Relaxed structures from a DFT study of S substituting for Cu at the (101)[010] symmetric tilt grain boundary in θ-CuAl2

They can include metastable forms and reference structures, such as a clean host or a free molecule. Learned potentials proposed many of the starting structures, and made any amorphous part.

A bicrystal and its third vector (Al112Cu55S), relaxed in r2SCAN:
168
Lattice="9.0021 -3.8423 -0.0007 6.0014 7.6847 0.006 0.0051 0.0166 26.6051" pbc="T T T"
Al 6.992 0.969 0.001
Cu 9.039 2.339 0.006
Al 7.077 3.929 0.01
Al 13.081 3.929 0.004
Al 10.002 4.802 0.003
Al 8.064 -1.402 1.561
Al 5.062 2.44 1.565
Al 11.07 2.439 1.558
Al 8.066 6.281 1.562
Cu 11.967 0.043 1.95
Cu 8.965 -3.8 1.956
Cu 5.964 0.042 1.953
Cu 8.97 3.884 1.961
Al 2.097 1.573 2.354
Al 8.096 1.575 2.362
Al 5.093 5.418 2.361
Al 11.092 5.423 2.364
Al 3.966 0.076 3.489
Al 9.969 0.067 3.495
Al 6.965 3.919 3.501
Al 12.965 3.915 3.498
Cu 9.001 -2.267 3.807
Cu 5.997 1.584 3.802
Cu 12.004 1.577 3.805
Cu 8.999 5.424 3.815
Al 6.957 -0.773 4.159
Al 3.96 3.076 4.165
Al 9.963 3.07 4.163
Al 6.961 6.916 4.166
Al 8.033 1.569 5.348
Al 2.04 1.581 5.356
Al 5.041 5.428 5.372
Al 11.046 5.426 5.367
Cu 3.001 -0.752 5.684
Cu 8.999 -0.777 5.686
Cu 5.999 3.081 5.691
Cu 12.008 3.077 5.693
Al 8.046 -3.114 6.035
Al 5.041 0.749 6.021
Al 11.046 0.727 6.019
Al 8.031 4.598 6.042
Al 9.927 3.042 7.13
Al 6.961 -0.754 7.205
Al 3.973 3.103 7.238
Al 6.98 6.932 7.246
Cu 9.008 0.736 7.551
Cu 3.019 0.759 7.573
Cu 6.007 4.6 7.571
Cu 12.024 4.586 7.587
Al 3.96 -1.559 7.881
Al 9.99 -1.582 7.904
Al 6.982 2.244 7.896
Al 12.974 2.24 7.922
Al 8.094 -3.06 9.087
Al 5.061 0.783 9.104
Al 11.051 0.775 9.115
Al 8.032 4.56 9.1
Cu 6.003 -1.529 9.433
Cu 9.002 2.238 9.475
Cu 3.029 2.282 9.45
Al 10.649 3.998 9.525
Cu 6.054 6.097 9.481
Al 8.052 -0.088 9.742
Al 5.112 3.692 9.747
Al 2.035 -0.024 9.764
Al 9.977 -1.583 10.921
Al 6.99 2.245 10.939
Al 3.871 -1.407 11.024
Al 13.146 2.088 10.99
Cu 6.058 -0.029 11.349
Cu 3.079 3.786 11.345
Cu 6.103 7.644 11.364
Al 7.197 -2.211 11.643
S 11.57 3.692 11.586
Al 9.81 1.169 11.679
Al 4.031 1.457 11.736
Al 7.196 5.268 11.685
Al 8.191 2.953 13.164
Cu 9.024 -2.367 13.335
Al 11.096 -0.997 13.327
Al 2.03 -0.066 13.342
Cu 6.057 1.536 13.31
Cu 9.074 5.352 13.337
Al 5.133 -0.979 13.351
Cu 12.03 1.473 13.364
Al 5.252 6.57 13.354
Al 7.965 -0.082 13.504
Al 4.991 3.747 13.452
Al 11.1 3.811 13.952
Al 4 1.418 14.918
Al 9.962 1.38 14.903
Al 7.02 5.257 14.947
Al 7.06 -2.364 14.958
Cu 6.058 0.013 15.32
Cu 3.061 3.79 15.315
Cu 9.03 3.816 15.284
Cu 6.096 7.649 15.317
Al 6.987 2.303 15.592
Al 9.944 -1.558 15.694
Al 3.941 -1.535 15.715
Al 12.937 2.293 15.686
Al 8.067 -0.046 16.832
Al 5.088 3.767 16.831
Al 2.064 -0.053 16.854
Al 11.06 3.793 16.871
Cu 9.025 2.285 17.141
Cu 6.034 -1.552 17.159
Cu 3.036 2.279 17.168
Cu 6.027 6.115 17.165
Al 8.071 -3.063 17.512
Al 5.075 0.8 17.529
Al 11.069 0.792 17.508
Al 8.072 4.628 17.536
Al 3.993 -1.552 18.707
Al 9.984 -1.556 18.713
Al 6.989 2.285 18.706
Al 12.987 2.277 18.711
Cu 3.013 0.786 19.043
Cu 9.022 0.786 19.033
Cu 6.023 4.623 19.046
Cu 12.026 4.627 19.05
Al 6.979 -0.711 19.38
Al 3.983 3.123 19.386
Al 9.981 3.119 19.378
Al 6.979 6.96 19.392
Al 8.058 -3.067 20.57
Al 5.055 0.774 20.572
Al 11.055 0.773 20.57
Al 8.065 4.608 20.576
Cu 3.013 -0.729 20.914
Cu 9.011 -0.726 20.917
Cu 6.014 3.111 20.92
Cu 12.015 3.11 20.916
Al 2.051 1.62 21.246
Al 8.051 1.617 21.245
Al 5.051 5.455 21.25
Al 11.051 5.455 21.25
Al 6.967 -0.736 22.437
Al 3.97 3.104 22.443
Al 9.966 3.105 22.439
Al 6.971 6.949 22.442
Cu 9.01 -2.23 22.798
Cu 6.011 1.613 22.806
Cu 12.01 1.614 22.8
Cu 9.011 5.454 22.803
Al 3.979 0.105 23.107
Al 9.977 0.105 23.112
Al 6.978 3.947 23.111
Al 12.982 3.947 23.109
Al 2.103 1.611 24.239
Al 8.106 1.61 24.247
Al 5.106 5.452 24.243
Al 11.106 5.453 24.243
Cu 8.979 -3.768 24.653
Cu 5.979 0.074 24.655
Cu 11.978 0.076 24.651
Cu 8.977 3.916 24.658
Al 8.075 -1.371 25.043
Al 5.072 2.473 25.042
Al 11.071 2.469 25.044
Al 8.075 6.31 25.046
Cu 6.046 -1.486 26.598
Al 4.083 0.1 26.602
Al 10.085 0.101 26.602
Al 0.998 0.981 26.601
Cu 3.044 2.354 26.602
Al 4.008 4.817 26.603
Cu 6.046 6.2 26.606
